Relaxed crystal structures

KTl2CuO2 (Pnnm), relaxed in r2SCAN+rVV10:
{"group": "Pnnm", "cell": {"a": 6.467, "b": 11.742, "c": 3.459}, "sites": [["K", "2a", 0, 0, 0], ["Tl", "4g", 0.3593, 0.2181, 0], ["Cu", "2c", 0, 0.5, 0], ["O", "4g", 0.2257, 0.5887, 0]]}

PbCu2O2 (C2/c), relaxed in r2SCAN+rVV10:
{"group": "C2/c", "cell": {"a": 8.067, "b": 8.226, "c": 5.929, "beta": 131.95}, "sites": [["Pb", "4e", 0, 0.132, 0.25], ["Cu", "4b", 0, 0.5, 0], ["Cu", "4c", 0.25, 0.25, 0], ["O", "8f", 0.2122, 0.0678, 0.7893]]}

PbCu2Sc2O5 (P21/m), relaxed in r2SCAN+rVV10:
{"group": "P2_1/m", "cell": {"a": 6.054, "b": 3.267, "c": 14.587, "beta": 98.26}, "sites": [["Sc", "2e", 0.95, 0.75, 0.0894], ["Sc", "2e", 0.8595, 0.25, 0.2696], ["Pb", "2e", 0.738, 0.75, 0.4622], ["Cu", "2e", 0.4513, 0.25, 0.0921], ["Cu", "2e", 0.3606, 0.75, 0.2581], ["O", "2e", 0.1499, 0.25, 0.0547], ["O", "2e", 0.0579, 0.75, 0.234], ["O", "2e", 0.9512, 0.25, 0.4163], ["O", "2e", 0.7548, 0.25, 0.125], ["O", "2e", 0.6585, 0.75, 0.2965]]}

PbCu2Sc2O5 (C2/m), relaxed in r2SCAN+rVV10:
{"group": "A2/m", "cell": {"a": 6.027, "b": 3.243, "c": 30.494, "beta": 98.9}, "sites": [["Sc", "4i", 0.9495, 0, 0.2927], ["Sc", "4i", 0.8866, 0.5, 0.381], ["Pb", "4i", 0.7469, 0, 0.4685], ["Cu", "4i", 0.4549, 0.5, 0.2955], ["Cu", "4i", 0.3774, 0, 0.3726], ["O", "4i", 0.1524, 0.5, 0.2762], ["O", "4i", 0.0735, 0, 0.3618], ["O", "4i", 0.9717, 0.5, 0.4507], ["O", "4i", 0.7602, 0.5, 0.3113], ["O", "4i", 0.6757, 0, 0.3927]]}

CuPaO4 (P4/nmm), relaxed in r2SCAN+rVV10:
{"group": "P4/nmm", "origin": 2, "cell": {"a": 5.381, "c": 5.482}, "sites": [["Cu", "2c", 0.25, 0.25, 0.2833], ["Pa", "2a", 0.75, 0.25, 0], ["O", "8j", 0.0138, 0.0138, 0.2325]]}

Tl2Cu2HfO4 (C2/m), relaxed in r2SCAN+rVV10:
{"group": "C2/m", "cell": {"a": 11.858, "b": 3.304, "c": 8.463, "beta": 121.79}, "sites": [["Hf", "2a", 0, 0, 0], ["Tl", "4i", 0.6075, 0, 0.4358], ["Cu", "4i", 0.7908, 0, 0.1585], ["O", "4i", 0.96, 0, 0.2095], ["O", "4i", 0.6278, 0, 0.1362]]}

Cu2WO4 (P2/c), relaxed in r2SCAN+rVV10:
{"group": "P2/c", "cell": {"a": 6.206, "b": 5.788, "c": 5.002, "beta": 109.01}, "sites": [["W", "2e", 0, 0.8183, 0.25], ["Cu", "2f", 0.5, 0.601, 0.25], ["Cu", "2f", 0.5, 0.1022, 0.25], ["O", "4g", 0.1823, 0.907, 0.6261], ["O", "4g", 0.2021, 0.3769, 0.6981]]}

Cu2WO4 (C2/c), relaxed in r2SCAN+rVV10:
{"group": "C2/c", "cell": {"a": 6.283, "b": 11.746, "c": 5.008, "beta": 111.59}, "sites": [["W", "4e", 0, 0.9104, 0.25], ["Cu", "4e", 0.5, 0.8119, 0.25], ["Cu", "4e", 0.5, 0.044, 0.25], ["O", "8f", 0.1817, 0.953, 0.6366], ["O", "8f", 0.2005, 0.1875, 0.7066]]}

Cu2MoO4 (C2/c), relaxed in r2SCAN+rVV10:
{"group": "C2/c", "cell": {"a": 6.299, "b": 11.692, "c": 4.98, "beta": 112.44}, "sites": [["Mo", "4e", 0, 0.9077, 0.25], ["Cu", "4e", 0.5, 0.8104, 0.25], ["Cu", "4e", 0.5, 0.0431, 0.25], ["O", "8f", 0.1845, 0.9526, 0.6361], ["O", "8f", 0.2, 0.1888, 0.7043]]}

Cu2UO4 (C2/m), relaxed in r2SCAN+rVV10:
{"group": "C2/m", "cell": {"a": 12.129, "b": 3.694, "c": 3.864, "beta": 99.86}, "sites": [["U", "2a", 0, 0, 0], ["Cu", "4i", 0.7478, 0, 0.2535], ["O", "4i", 0.8992, 0, 0.365], ["O", "4i", 0.597, 0, 0.1421]]}

CuReO4 (I-42m), relaxed in r2SCAN:
{"group": "I-42m", "cell": {"a": 4.56, "c": 8.005}, "sites": [["Re", "2a", 0, 0, 0], ["Cu", "2b", 0, 0, 0.5], ["O", "8i", 0.2263, 0.2263, 0.1197]]}

CuReO4 (C2/c), relaxed in r2SCAN:
{"group": "C2/c", "cell": {"a": 6.441, "b": 12.955, "c": 4.731, "beta": 132.21}, "sites": [["Re", "4e", 0, 0.9158, 0.25], ["Cu", "4e", 0.5, 0.8677, 0.25], ["O", "8f", 0.2175, 0.9542, 0.7554], ["O", "8f", 0.2362, 0.1664, 0.7954]]}

CuReO4 (C2/c), relaxed in r2SCAN+rVV10:
{"group": "C2/c", "cell": {"a": 6.432, "b": 12.552, "c": 4.722, "beta": 132.6}, "sites": [["Re", "4e", 0, 0.9138, 0.25], ["Cu", "4e", 0.5, 0.8615, 0.25], ["O", "8f", 0.2203, 0.9532, 0.7593], ["O", "8f", 0.2345, 0.1715, 0.7913]]}
